Relaxed point defects in CsIOF4 (Pnma)

Each is one defect in a periodic cell, named by the atoms that it adds and removes. Nearby atoms may have rearranged, and its site needn't be the most stable one. Unless it was free, the lattice is the bulk crystal's, which may come from another functional.

Se in place of one I atom (Cs16F64I15O16Se, atomic moments summing to 0.9 μB), loosely relaxed in HSE06:
112
Lattice="-12.331 0 0 -6.1655 12.1135 0 0 0 -15.3986" pbc="T T T"
F -8.326 3.177 -14.127
F -2.135 3.174 -14.091
F -14.454 5.918 -14.092
F -8.302 5.924 -14.109
F -14.468 9.228 -14.106
F -8.289 9.239 -14.092
F -14.485 11.971 -14.124
F -8.282 11.981 -14.085
O -6.11 4.533 -13.874
O -12.271 10.609 -13.876
Cs -10.976 1.515 -13.791
Cs -4.805 1.516 -13.833
O -12.258 4.537 -13.84
Cs -10.979 7.581 -13.828
Cs -4.815 7.563 -13.826
O -6.084 10.601 -13.838
I -13.726 4.543 -12.903
I -7.573 4.54 -12.931
I -13.733 10.607 -12.929
I -7.552 10.605 -12.901
F -6.78 3.137 -11.768
F -6.774 5.933 -11.764
F -12.935 9.211 -11.764
F -12.932 12.01 -11.77
F -12.937 3.137 -11.74
F -12.929 5.942 -11.738
F -6.762 9.199 -11.739
F -6.753 12.007 -11.738
F -3.681 3.15 -11.366
F -9.854 3.155 -11.361
F -9.846 5.958 -11.352
F -3.683 5.954 -11.358
F -16.017 9.194 -11.358
F -9.854 9.198 -11.363
F -16.013 11.993 -11.355
F -9.84 11.997 -11.362
I -4.474 4.547 -10.197
I -10.639 4.556 -10.188
I -16.806 10.593 -10.188
I -10.642 10.602 -10.198
Cs -7.883 1.517 -9.269
Cs -1.722 1.518 -9.262
O -3.004 4.548 -9.263
O -9.17 4.55 -9.254
Cs -14.053 7.576 -9.266
Cs -7.887 7.569 -9.268
O -15.339 10.589 -9.251
O -9.175 10.592 -9.259
F -11.372 3.182 -9.002
F -5.196 3.166 -9.015
F -11.369 5.927 -8.996
F -5.211 5.913 -9.003
F -11.387 9.236 -9.008
F -5.212 9.221 -9.001
F -17.536 11.968 -9
F -11.362 11.985 -9.015
F -7.08 0.136 -6.423
F -0.92 0.142 -6.383
F -13.252 2.898 -6.377
F -7.085 2.891 -6.408
F -13.268 6.188 -6.386
F -7.109 6.194 -6.395
F -13.278 8.934 -6.382
F -7.105 8.941 -6.38
O -9.283 1.507 -6.218
O -9.308 7.572 -6.152
O -3.122 1.518 -6.144
Cs -10.574 4.513 -6.115
Cs -4.44 4.533 -6.127
O -15.475 7.557 -6.148
Cs -16.744 10.618 -6.114
Cs -10.601 10.601 -6.127
I -7.844 1.506 -5.236
I -1.66 1.517 -5.199
I -14.013 7.556 -5.201
I -7.847 7.563 -5.205
F -8.642 0.095 -4.112
F -8.648 2.901 -4.097
F -8.653 6.158 -4.05
F -2.452 0.111 -4.042
F -2.453 2.918 -4.036
F -14.813 6.154 -4.043
F -14.816 8.953 -4.036
F -8.644 8.958 -4.036
F -5.559 6.17 -3.653
F -5.545 0.096 -3.632
F -11.679 0.221 -3.582
F -11.672 2.808 -3.575
F -5.552 2.902 -3.632
F -11.735 6.171 -3.647
F -11.716 8.977 -3.646
F -5.564 8.978 -3.643
I -4.748 1.502 -2.477
I -10.937 7.57 -2.483
I -4.773 7.57 -2.483
Se -11.203 1.51 -2.337
Cs -7.564 4.488 -1.614
Cs -13.708 4.572 -1.555
Cs -13.734 10.641 -1.613
Cs -7.536 10.569 -1.555
O -12.552 1.513 -1.476
O -6.208 1.495 -1.526
O -12.403 7.583 -1.545
O -6.241 7.561 -1.548
F -10.291 0.23 -1.414
F -10.279 2.778 -1.41
F -3.998 0.135 -1.291
F -4.017 2.883 -1.297
F -10.215 6.185 -1.297
F -4.032 6.2 -1.296
F -16.379 8.948 -1.293
F -10.185 8.933 -1.294

Se in place of one I atom (Cs16F64I15O16Se, charge +1), relaxed in HSE06:
112
Lattice="-12.331 0 0 -6.1655 12.1135 0 0 0 -15.3986" pbc="T T T"
F -8.387 3.23 -14.273
F -8.299 5.97 -14.169
F -2.171 3.146 -14.139
F -14.485 5.899 -14.07
F -14.468 9.175 -14.117
F -8.33 9.197 -14.096
F -14.459 11.926 -14.079
F -8.334 11.95 -14.13
O -6.14 4.53 -13.992
O -12.293 4.501 -13.862
O -12.264 10.54 -13.872
O -6.136 10.59 -13.896
Cs -4.824 1.48 -13.813
Cs -11.001 7.523 -13.806
Cs -4.815 7.569 -13.812
Cs -10.943 1.426 -13.661
I -7.594 4.54 -13.032
I -13.752 4.491 -12.914
I -13.72 10.534 -12.915
I -7.586 10.583 -12.928
F -6.805 3.105 -11.905
F -12.958 3.074 -11.772
F -6.77 5.888 -11.844
F -12.916 9.131 -11.763
F -6.771 9.191 -11.779
F -12.915 11.928 -11.754
F -6.769 11.971 -11.764
F -12.95 5.864 -11.734
F -9.839 5.898 -11.359
F -9.835 3.102 -11.345
F -3.709 3.112 -11.321
F -3.698 5.903 -11.338
F -16.015 9.142 -11.333
F -9.845 9.162 -11.33
F -15.998 11.929 -11.336
F -9.857 11.951 -11.331
I -10.652 4.511 -10.197
I -4.508 4.522 -10.17
I -16.823 10.538 -10.178
I -10.646 10.552 -10.163
Cs -7.872 1.477 -9.41
Cs -1.748 1.482 -9.265
Cs -14.061 7.538 -9.291
Cs -7.915 7.53 -9.304
O -9.203 4.511 -9.23
O -3.052 4.518 -9.213
O -15.373 10.543 -9.212
O -9.184 10.564 -9.217
F -11.417 3.154 -9.006
F -5.265 3.164 -8.97
F -11.401 5.898 -9.035
F -5.242 5.911 -9.001
F -11.373 9.169 -8.979
F -5.238 9.156 -9.01
F -17.57 11.917 -9
F -11.387 11.926 -8.972
F -7.145 0.063 -6.393
O -9.248 1.581 -6.376
F -6.802 2.621 -6.362
F -13.33 2.909 -6.361
F -7.155 6.105 -6.372
F -13.365 6.209 -6.364
F -7.129 8.877 -6.433
F -13.28 8.956 -6.429
F -0.924 0.136 -6.327
Cs -10.676 4.608 -6.214
Cs -16.809 10.545 -6.227
Cs -4.313 4.607 -6.14
O -9.335 7.516 -6.145
O -15.514 7.651 -6.106
Cs -10.538 10.554 -6.148
O -3.146 1.479 -5.997
I -7.879 1.504 -5.319
I -7.86 7.519 -5.22
I -14.027 7.639 -5.201
I -1.635 1.526 -5.14
F -8.444 3.13 -4.41
F -8.651 8.93 -4.058
F -14.766 9.103 -4.07
F -11.283 2.376 -3.972
F -2.371 2.935 -3.95
F -8.642 6.14 -4.026
F -14.84 6.279 -3.993
F -2.334 0.136 -3.892
F -9.334 0.407 -3.865
F -5.575 2.867 -3.762
F -5.653 0.092 -3.739
F -11.739 6.071 -3.657
F -5.534 6.293 -3.694
F -11.737 8.898 -3.653
F -5.553 9.12 -3.692
F -11.599 0.336 -2.829
I -4.853 1.472 -2.552
Se -10.417 1.56 -2.565
I -10.941 7.48 -2.504
I -4.778 7.715 -2.53
O -6.355 1.524 -1.672
Cs -7.332 4.661 -1.6
O -12.407 7.48 -1.563
O -6.266 7.695 -1.626
Cs -13.883 4.697 -1.524
Cs -13.599 10.533 -1.509
Cs -7.663 10.478 -1.511
O -11.681 2.306 -1.404
F -4.124 2.844 -1.356
F -4.217 0.072 -1.34
F -10.193 6.101 -1.336
F -4.082 6.33 -1.321
F -10.219 8.849 -1.302
F -16.41 9.089 -1.326
F -9.858 0.473 -1.225
F -10.849 3.318 -0.831

Sr in place of one Cs atom (Cs15F64I16O16Sr, charge +1), relaxed in r2SCAN:
112
Lattice="-12.331 0 0 -6.1655 12.1135 0 0 0 -15.3986" pbc="T T T"
F -13.763 5.69 -14.253
F -2.1 0.079 -14.174
F -7.656 9.525 -14.224
F -2.127 3.046 -14.116
F -8.47 5.839 -14.111
F -14.614 9.286 -14.099
F -8.594 0.016 -14.05
O -12.454 10.754 -13.986
Cs -4.878 1.549 -13.862
F -8.476 3.009 -13.92
O -6.25 4.473 -13.913
Cs -11.05 7.58 -13.888
Cs -4.897 7.627 -13.878
O -5.824 11.363 -13.709
Sr -10.589 1.56 -13.553
O -12.01 3.817 -13.621
I -13.545 4.288 -12.895
I -7.653 4.535 -12.871
I -13.847 10.678 -12.932
I -7.358 10.976 -12.934
F -12.653 5.742 -11.852
F -12.979 9.248 -11.868
F -6.813 6.013 -11.84
F -6.477 9.546 -11.838
F -6.767 3.217 -11.659
F -12.968 12.03 -11.75
F -0.661 0.232 -11.575
F -3.622 5.948 -11.588
F -9.809 9.239 -11.586
F -9.907 0.115 -11.547
F -9.969 2.955 -11.524
F -9.828 12.049 -11.483
F -13.064 3.032 -11.422
F -3.688 3.143 -11.45
F -9.858 5.874 -11.407
F -16.009 9.321 -11.41
I -4.405 4.615 -10.302
I -10.569 10.596 -10.323
I -10.631 4.453 -10.218
I -16.769 10.749 -10.229
O -9.085 4.371 -9.409
O -2.895 4.637 -9.419
O -9.057 10.567 -9.442
O -15.229 10.819 -9.407
Cs -14.038 7.609 -9.328
Cs -7.882 7.591 -9.321
Cs -7.735 1.54 -9.18
Cs -1.86 1.534 -9.099
F -5.092 6.062 -9.139
F -11.266 9.165 -9.149
F -5.066 9.32 -9.069
F -5.109 3.277 -9.023
F -11.246 5.876 -9.039
F -11.255 11.947 -9.047
F -11.368 3.163 -8.927
F -17.514 12.027 -8.926
F -13.31 6.176 -6.478
F -7.136 6.178 -6.482
F -13.281 8.94 -6.467
F -7.124 8.944 -6.46
F -7.194 0.141 -6.33
F -0.956 0.142 -6.301
F -13.295 2.921 -6.289
F -7.198 2.911 -6.302
O -15.513 7.582 -6.231
O -9.347 7.563 -6.228
O -9.409 1.521 -6.067
O -3.177 1.524 -6.1
Cs -10.618 4.5 -6.071
Cs -4.478 4.543 -6.142
Cs -16.779 10.626 -6.082
Cs -10.643 10.597 -6.146
I -14.047 7.559 -5.273
I -7.88 7.556 -5.271
I -7.942 1.514 -5.112
I -1.724 1.524 -5.122
F -14.871 6.147 -4.11
F -8.695 6.147 -4.095
F -14.846 8.967 -4.089
F -8.686 8.966 -4.099
F -2.551 0.104 -3.98
F -2.564 2.927 -3.967
F -8.75 0.101 -3.937
F -8.748 2.904 -3.917
F -5.638 0.091 -3.684
F -5.628 2.923 -3.67
F -11.794 6.147 -3.722
F -5.63 6.13 -3.679
F -11.745 8.962 -3.674
F -5.596 8.965 -3.681
F -11.733 0.163 -3.543
F -11.712 2.904 -3.281
I -4.865 1.498 -2.485
I -10.97 7.516 -2.524
I -4.811 7.541 -2.511
I -10.997 1.378 -2.18
Cs -13.782 4.52 -1.651
Cs -7.606 10.559 -1.673
O -6.365 1.502 -1.581
Cs -7.555 4.531 -1.584
O -12.444 7.535 -1.577
O -6.287 7.557 -1.567
Cs -13.709 10.545 -1.622
F -10.28 6.068 -1.365
F -4.164 0.097 -1.28
O -12.512 1.359 -1.309
F -4.148 2.879 -1.262
F -4.083 6.16 -1.29
F -10.186 8.842 -1.269
F -16.38 8.903 -1.309
F -16.568 11.895 -1.219
F -10.217 2.393 -0.577

Sr in place of one Cs atom (Cs15F64I16O16Sr, charge -1), loosely relaxed in r2SCAN:
112
Lattice="-12.331 0 0 -6.1655 12.1135 0 0 0 -15.3986" pbc="T T T"
F -2.229 3.425 -14.388
F -9.114 10.033 -14.383
F -1.806 0.529 -14.237
F -8.148 3.164 -14.13
O -12.26 4.714 -14.149
F -8.249 5.932 -14.068
F -14.518 9.216 -14.111
F -14.557 11.958 -14.067
F -14.478 6.069 -14.026
O -5.985 4.607 -13.867
Cs -10.982 7.622 -13.865
O -6.27 10.323 -13.94
O -12.317 10.599 -13.905
Cs -4.499 1.258 -13.831
Cs -4.779 7.588 -13.771
Sr -11.997 0.714 -13.611
I -13.644 4.565 -13.092
I -7.451 4.516 -12.913
I -7.717 9.794 -12.913
I -13.757 10.598 -12.904
F -12.755 2.903 -12.311
F -6.605 3.096 -11.787
F -12.768 5.859 -11.809
F -12.904 9.147 -11.775
F -6.654 5.907 -11.671
F -12.885 11.98 -11.744
F -15.897 12.033 -11.506
F -0.037 0.04 -11.412
F -3.498 3.099 -11.443
F -3.547 5.909 -11.371
F -6.471 9.233 -11.368
F -16.002 9.256 -11.425
F -9.681 3.179 -11.29
F -9.73 5.992 -11.336
F -9.88 9.082 -11.243
F -9.905 12.006 -11.171
I -4.353 4.456 -10.248
I -10.604 4.583 -10.219
I -16.753 10.721 -10.219
I -10.699 10.54 -10.104
Cs -1.588 1.357 -9.383
Cs -14.138 7.619 -9.371
O -15.213 10.688 -9.363
Cs -7.894 1.513 -9.327
O -2.901 4.458 -9.269
Cs -7.734 7.583 -9.236
F -5.106 3.043 -9.085
F -11.42 3.195 -9.071
O -9.223 4.628 -9.14
F -11.474 5.95 -9.089
O -9.257 10.518 -9.11
F -5.131 5.812 -9.022
F -11.488 9.162 -8.92
F -5.095 9.337 -8.918
F -11.489 11.896 -8.91
F -17.349 12.085 -8.892
F -13.354 6.181 -6.478
F -7.286 0.144 -6.372
F -7.251 2.918 -6.403
F -7.1 6.214 -6.385
F -13.342 8.959 -6.45
F -7.129 8.982 -6.37
F -0.869 0.106 -6.309
F -13.164 2.881 -6.297
O -3.075 1.513 -6.182
Cs -4.447 4.52 -6.193
Cs -10.592 4.575 -6.185
O -15.559 7.581 -6.198
Cs -16.716 10.62 -6.178
O -9.479 1.559 -6.088
O -9.335 7.578 -6.138
Cs -10.632 10.605 -6.137
I -14.077 7.564 -5.268
I -7.988 1.549 -5.172
I -1.654 1.5 -5.16
I -7.866 7.59 -5.184
F -14.89 6.151 -4.095
F -14.849 8.974 -4.071
F -8.758 0.138 -3.98
F -2.553 0.112 -4.02
F -2.512 2.929 -4.041
F -8.757 2.965 -3.981
F -8.677 6.162 -4.025
F -8.695 8.991 -4.02
F -5.668 0.125 -3.805
F -5.613 2.979 -3.787
F -11.764 6.116 -3.777
F -11.791 8.958 -3.787
F -5.608 6.186 -3.696
F -5.589 9.016 -3.718
F -11.824 0.112 -3.259
F -11.877 2.833 -3.195
I -4.887 1.534 -2.598
I -10.996 7.553 -2.593
I -4.823 7.617 -2.515
I -10.862 1.469 -2.145
O -6.397 1.557 -1.717
Cs -13.788 4.615 -1.656
O -12.495 7.53 -1.687
O -6.315 7.63 -1.6
Cs -7.496 4.576 -1.536
Cs -13.617 10.574 -1.55
F -4.235 0.107 -1.402
F -4.15 2.889 -1.376
F -10.339 8.978 -1.416
Cs -7.679 10.709 -1.444
F -10.236 6.228 -1.348
F -4.109 6.23 -1.292
F -16.407 8.993 -1.323
F -9.985 0.052 -1.088
F -10.04 2.897 -1.085
O -12.173 1.404 -0.973

Sr in place of one Cs atom (Cs15F64I16O16Sr, atomic moments summing to 0.8 μB), loosely relaxed in r2SCAN:
112
Lattice="-12.331 0 0 -6.1655 12.1135 0 0 0 -15.3986" pbc="T T T"
F -13.787 5.716 -14.257
F -14.74 12.105 -14.342
F -2.107 0.077 -14.217
F -7.657 9.54 -14.238
F -2.144 3.075 -14.118
F -8.453 5.943 -14.083
F -14.575 9.338 -14.117
F -8.496 3.125 -13.974
O -6.247 4.538 -13.956
O -12.425 10.837 -14.048
Cs -4.85 1.556 -13.858
Cs -11.085 7.69 -13.839
Cs -4.764 7.674 -13.814
O -5.802 11.388 -13.833
O -12.008 3.824 -13.712
Sr -10.496 1.554 -13.491
I -13.834 10.804 -13.003
I -7.297 11.01 -12.986
I -13.501 4.301 -12.917
I -7.631 4.606 -12.888
F -12.564 5.751 -11.92
F -6.745 6.049 -11.851
F -12.982 9.373 -11.91
F -6.383 9.589 -11.919
F -9.44 0.311 -11.838
F -12.834 12.089 -11.803
F -0.543 0.293 -11.674
F -6.74 3.247 -11.722
F -9.782 9.262 -11.553
F -12.972 3.051 -11.457
F -9.924 3.12 -11.497
F -3.612 3.114 -11.462
F -3.58 5.941 -11.531
F -15.811 9.518 -11.445
F -9.734 12.055 -11.442
F -9.775 5.979 -11.32
I -4.366 4.55 -10.295
I -10.582 10.624 -10.318
I -10.582 4.565 -10.153
I -16.798 10.719 -10.095
O -2.872 4.574 -9.387
O -9.121 10.55 -9.355
Cs -7.835 1.491 -9.339
O -9.053 4.442 -9.317
Cs -7.636 7.732 -9.28
Cs -14.3 7.763 -9.245
F -11.393 9.237 -9.169
Cs -1.789 1.5 -9.135
F -5.076 3.179 -9.069
F -5.093 5.938 -9.093
O -15.302 10.826 -9.128
F -11.283 12 -9.082
F -11.346 3.221 -8.916
F -11.197 5.961 -8.941
F -4.98 9 -8.687
F -17.828 11.776 -8.748
F -7.215 0.102 -6.36
F -13.311 6.134 -6.39
F -7.154 6.232 -6.449
F -13.318 8.903 -6.378
F -1.071 0.109 -6.319
F -13.335 2.886 -6.315
F -7.193 2.888 -6.343
F -7.262 9.005 -6.343
Cs -4.513 4.532 -6.153
Cs -10.673 10.57 -6.177
O -9.418 1.514 -6.078
O -3.25 1.536 -6.094
Cs -10.632 4.477 -6.056
O -15.531 7.506 -6.147
O -9.417 7.528 -6.135
Cs -16.792 10.527 -6.148
I -14.065 7.507 -5.191
I -7.939 7.553 -5.2
I -7.936 1.494 -5.149
I -1.784 1.503 -5.136
F -2.605 0.07 -4.002
F -2.589 2.92 -3.962
F -14.881 6.088 -4.03
F -8.718 6.113 -4.026
F -14.88 8.91 -4.014
F -8.759 8.935 -4.005
F -8.742 0.105 -3.941
F -8.701 2.898 -3.938
F -11.726 0.26 -3.838
F -5.655 0.073 -3.679
F -5.631 2.91 -3.666
F -11.835 6.122 -3.669
F -5.665 6.104 -3.672
F -11.764 8.938 -3.629
F -5.62 8.934 -3.634
F -11.603 2.981 -3.362
I -4.865 1.477 -2.488
I -10.996 7.49 -2.477
I -4.826 7.489 -2.488
I -11.07 1.333 -2.329
Cs -7.61 10.54 -1.68
O -12.668 1.35 -1.627
O -6.358 1.492 -1.573
Cs -13.753 4.453 -1.625
Cs -7.568 4.506 -1.569
Cs -13.768 10.559 -1.6
O -12.463 7.525 -1.522
O -6.293 7.505 -1.531
F -16.834 11.729 -1.498
F -4.166 0.07 -1.292
F -4.127 2.846 -1.263
F -10.312 6.034 -1.324
F -4.107 6.07 -1.315
F -16.358 8.807 -1.255
F -10.183 8.809 -1.234
F -10.367 2.176 -0.596

Sr in place of one Cs atom (Cs15F64I16O16Sr, charge +1), loosely relaxed in HSE06:
112
Lattice="-12.331 0 0 -6.1655 12.1135 0 0 0 -15.3986" pbc="T T T"
F -13.797 5.684 -14.267
F -2.101 0.065 -14.183
F -7.66 9.538 -14.249
F -2.122 3.044 -14.108
F -8.498 5.844 -14.098
F -14.632 9.311 -14.087
F -8.617 0.027 -14.021
O -6.294 4.471 -13.952
O -12.493 10.785 -14.018
Cs -4.866 1.555 -13.855
F -8.516 3.032 -13.9
Cs -11.03 7.602 -13.88
Cs -4.876 7.615 -13.882
O -12.03 3.852 -13.657
O -5.838 11.353 -13.733
Sr -10.621 1.574 -13.512
I -7.362 10.97 -12.962
I -13.552 4.3 -12.918
I -7.666 4.545 -12.888
I -13.853 10.695 -12.943
F -12.653 5.737 -11.893
F -6.818 6.016 -11.89
F -12.958 9.285 -11.91
F -6.471 9.561 -11.883
F -12.976 12.037 -11.775
F -6.775 3.242 -11.696
F -0.682 0.222 -11.619
F -9.928 0.114 -11.487
F -13.057 3.046 -11.468
F -9.964 2.979 -11.463
F -3.627 5.963 -11.527
F -9.79 9.264 -11.542
F -3.697 3.186 -11.41
F -9.863 5.881 -11.352
F -16.006 9.336 -11.359
F -9.844 12.034 -11.427
I -4.418 4.631 -10.273
I -10.572 10.591 -10.287
I -10.622 4.464 -10.182
I -16.769 10.752 -10.196
O -9.088 4.387 -9.368
O -2.93 4.642 -9.371
O -9.082 10.571 -9.387
O -15.241 10.82 -9.369
Cs -14.02 7.602 -9.334
Cs -7.866 7.606 -9.326
Cs -7.741 1.549 -9.177
Cs -1.838 1.543 -9.105
F -5.108 6.06 -9.115
F -11.257 9.16 -9.129
F -5.135 3.287 -9.031
F -11.235 5.87 -9.013
F -5.066 9.34 -9.042
F -11.283 11.928 -9.035
F -11.349 3.19 -8.899
F -17.511 12.023 -8.912
F -13.308 6.175 -6.494
F -7.133 6.175 -6.498
F -13.285 8.924 -6.487
F -7.126 8.924 -6.478
F -7.176 0.151 -6.327
F -0.941 0.155 -6.309
F -13.281 2.916 -6.294
F -7.189 2.903 -6.304
O -9.335 7.545 -6.267
O -15.503 7.57 -6.269
O -9.387 1.518 -6.084
O -3.145 1.523 -6.123
Cs -10.631 4.485 -6.052
Cs -4.487 4.538 -6.142
Cs -16.788 10.62 -6.079
Cs -10.646 10.589 -6.143
I -14.051 7.549 -5.311
I -7.883 7.542 -5.308
I -7.934 1.515 -5.128
I -1.708 1.526 -5.141
F -14.861 6.147 -4.163
F -8.687 8.939 -4.151
F -8.689 6.146 -4.145
F -14.844 8.942 -4.137
F -8.745 0.115 -3.978
F -2.527 0.117 -4.014
F -8.742 2.89 -3.953
F -2.544 2.908 -3.997
F -5.616 0.092 -3.663
F -5.611 2.9 -3.65
F -5.619 6.142 -3.66
F -11.788 6.157 -3.689
F -11.729 8.93 -3.65
F -5.588 8.94 -3.665
F -11.719 0.173 -3.525
F -11.697 2.883 -3.257
I -4.853 1.489 -2.474
I -10.96 7.509 -2.501
I -4.8 7.535 -2.504
I -11.002 1.364 -2.163
Cs -13.786 4.503 -1.658
Cs -7.634 10.548 -1.694
O -6.344 1.497 -1.573
Cs -7.558 4.531 -1.581
O -12.416 7.536 -1.551
Cs -13.711 10.535 -1.629
O -6.256 7.553 -1.55
F -10.271 6.068 -1.359
F -4.162 0.094 -1.284
O -12.523 1.347 -1.327
F -4.135 2.859 -1.267
F -4.066 6.164 -1.304
F -10.171 8.827 -1.267
F -16.36 8.886 -1.32
F -16.596 11.872 -1.239
F -10.247 2.343 -0.555

Sr in place of one Cs atom (Cs15F64I16O16Sr, charge -1), loosely relaxed in HSE06:
112
Lattice="-12.331 0 0 -6.1655 12.1135 0 0 0 -15.3986" pbc="T T T"
F -2.287 3.486 -14.368
F -9.094 9.994 -14.362
F -1.825 0.585 -14.326
O -12.307 4.723 -14.18
F -8.157 3.149 -14.147
F -8.267 5.899 -14.09
F -14.543 9.243 -14.119
F -14.576 11.961 -14.063
F -14.489 6.1 -13.992
O -6.293 10.309 -13.958
O -12.35 10.612 -13.96
O -6.015 4.59 -13.901
Cs -10.978 7.613 -13.868
Cs -4.484 1.246 -13.83
Cs -4.78 7.582 -13.78
Sr -12.052 0.719 -13.611
I -13.66 4.591 -13.097
I -7.467 4.497 -12.946
I -7.708 9.759 -12.917
I -13.76 10.607 -12.935
F -12.757 2.949 -12.333
F -12.757 5.865 -11.851
F -6.627 3.096 -11.829
F -12.891 9.166 -11.842
F -12.884 11.973 -11.794
F -6.679 5.873 -11.719
F -15.917 12.037 -11.475
F -0.078 0.065 -11.437
F -3.511 3.087 -11.402
F -3.564 5.869 -11.367
F -6.459 9.206 -11.397
F -15.992 9.275 -11.39
F -9.705 3.185 -11.273
F -9.758 5.964 -11.319
F -9.883 9.093 -11.186
F -9.898 11.975 -11.14
I -4.359 4.444 -10.235
I -10.609 4.573 -10.2
I -16.745 10.724 -10.214
I -10.704 10.537 -10.073
Cs -1.575 1.345 -9.393
Cs -14.123 7.617 -9.381
O -15.214 10.699 -9.364
Cs -7.882 1.512 -9.337
O -2.916 4.459 -9.261
Cs -7.726 7.579 -9.245
F -5.109 3.054 -9.067
O -9.224 4.615 -9.142
F -11.459 5.937 -9.077
O -9.282 10.521 -9.068
F -11.405 3.202 -9.044
F -5.128 5.807 -9.039
F -11.499 9.173 -8.903
F -5.063 9.355 -8.923
F -11.505 11.884 -8.898
F -17.322 12.094 -8.919
F -13.356 6.179 -6.485
F -13.338 8.937 -6.453
F -7.283 0.159 -6.36
F -7.262 2.907 -6.399
F -7.092 6.235 -6.373
F -7.14 8.977 -6.362
F -0.871 0.095 -6.313
F -13.158 2.853 -6.316
O -3.058 1.504 -6.194
Cs -4.459 4.511 -6.187
Cs -10.603 4.569 -6.184
O -15.544 7.571 -6.223
Cs -16.741 10.618 -6.155
O -9.468 1.552 -6.088
O -9.322 7.571 -6.139
Cs -10.644 10.604 -6.121
I -14.075 7.553 -5.288
I -7.986 1.55 -5.177
I -1.643 1.49 -5.181
I -7.865 7.593 -5.186
F -2.485 2.905 -4.065
F -14.881 6.146 -4.134
F -14.848 8.954 -4.11
F -8.75 0.148 -4.001
F -2.526 0.124 -4.041
F -8.758 2.96 -4.01
F -8.656 6.17 -4.041
F -8.693 8.979 -4.034
F -5.652 0.147 -3.773
F -5.61 2.97 -3.756
F -11.763 6.105 -3.733
F -5.583 6.223 -3.668
F -11.801 8.927 -3.749
F -5.577 9.029 -3.686
F -11.805 0.13 -3.205
F -11.834 2.827 -3.167
I -4.882 1.54 -2.577
I -10.998 7.539 -2.574
I -4.806 7.64 -2.503
I -10.841 1.478 -2.114
O -6.383 1.558 -1.701
Cs -13.79 4.599 -1.659
O -12.48 7.515 -1.659
O -6.283 7.641 -1.584
Cs -7.488 4.584 -1.535
Cs -13.63 10.573 -1.547
F -4.235 0.124 -1.4
F -4.159 2.888 -1.365
F -10.336 8.95 -1.413
Cs -7.685 10.728 -1.428
F -10.23 6.229 -1.344
F -4.079 6.267 -1.302
F -16.399 9.011 -1.328
F -9.977 0.073 -1.064
F -9.994 2.889 -1.082
O -12.143 1.443 -0.95

Sr in place of one Cs atom (Cs15F64I16O16Sr, atomic moments summing to 0.8 μB), relaxed in HSE06:
112
Lattice="-12.331 0 0 -6.1655 12.1135 0 0 0 -15.3986" pbc="T T T"
F -7.422 9.6 -14.376
F -2.422 3.309 -14.277
F -13.973 6.092 -14.29
F -14.716 9.546 -14.163
O -6.297 4.537 -14.056
O -12.559 10.964 -14.056
F -2.02 0.127 -13.986
F -8.608 3.248 -13.975
F -8.442 6.008 -14.046
F -8.661 0.226 -13.884
O -12.186 3.989 -13.944
Cs -11.274 7.394 -13.862
Cs -4.503 7.407 -13.902
Cs -4.815 1.576 -13.839
O -18.093 11.455 -13.505
Sr -10.763 1.773 -13.242
I -13.644 4.278 -12.964
I -7.616 4.632 -12.925
I -13.89 10.836 -12.946
I -7.294 10.867 -12.903
F -12.967 9.353 -12.018
F -6.403 9.376 -11.968
F -6.657 6.04 -11.921
F -6.676 3.271 -11.823
F -12.638 5.503 -11.716
F -12.957 12.107 -11.746
F -9.778 9.278 -11.557
F -12.165 2.584 -11.541
F -9.534 3.07 -11.383
F -3.593 5.949 -11.354
F -15.919 9.325 -11.362
F -9.849 12.048 -11.402
F -9.889 0.132 -11.304
F -3.629 3.17 -11.28
F -9.838 5.86 -11.313
F -6.928 11.92 -11.28
I -10.599 10.588 -10.306
I -10.557 4.398 -10.157
I -4.441 4.597 -10.171
I -16.745 10.688 -10.164
Cs -13.972 7.548 -9.386
Cs -7.887 7.601 -9.378
O -9.146 10.556 -9.353
O -15.245 10.722 -9.284
Cs -7.776 1.546 -9.175
Cs -1.627 1.658 -9.219
O -9.091 4.502 -9.222
O -3.006 4.611 -9.186
F -11.315 9.116 -9.211
F -11.38 5.769 -9.065
F -5.078 9.245 -9.058
F -5.214 3.245 -8.98
F -5.206 6.007 -9.045
F -11.364 11.888 -9.048
F -17.517 11.914 -8.861
F -11.229 3.104 -8.842
F -13.286 6.169 -6.486
F -7.162 6.178 -6.506
F -13.269 8.913 -6.488
F -7.148 8.925 -6.509
F -7.176 0.128 -6.328
F -0.946 0.197 -6.347
F -7.169 2.885 -6.292
F -13.272 2.954 -6.284
O -15.484 7.557 -6.278
O -9.36 7.554 -6.28
O -3.146 1.566 -6.154
Cs -10.638 10.614 -6.199
O -9.369 1.51 -6.079
Cs -10.61 4.482 -6.062
Cs -4.481 4.526 -6.14
Cs -16.775 10.615 -6.098
I -14.037 7.542 -5.312
I -7.903 7.553 -5.328
I -1.716 1.547 -5.162
I -7.918 1.495 -5.121
F -14.856 6.142 -4.165
F -8.706 6.163 -4.153
F -8.71 8.958 -4.173
F -2.542 0.107 -4.073
F -14.846 8.937 -4.145
F -8.729 0.1 -3.964
F -2.555 2.912 -3.991
F -8.715 2.873 -3.944
F -5.606 0.065 -3.682
F -11.676 0.3 -3.729
F -5.613 2.882 -3.67
F -5.683 6.142 -3.748
F -11.786 6.203 -3.719
F -11.712 8.975 -3.654
F -5.582 8.959 -3.709
F -11.601 2.989 -3.181
I -4.836 7.502 -2.572
I -4.853 1.475 -2.494
I -10.965 7.536 -2.513
I -11.09 1.339 -2.18
Cs -7.647 10.527 -1.751
O -6.353 1.469 -1.607
Cs -7.567 4.54 -1.59
O -12.435 7.567 -1.582
O -6.298 7.555 -1.63
Cs -13.763 10.537 -1.636
O -12.704 1.3 -1.54
Cs -13.768 4.564 -1.517
F -10.307 6.072 -1.378
F -4.186 6.054 -1.427
F -16.841 11.731 -1.391
F -4.15 0.099 -1.284
F -4.176 2.859 -1.296
F -16.331 8.768 -1.336
F -10.184 8.826 -1.246
F -10.482 2.154 -0.438
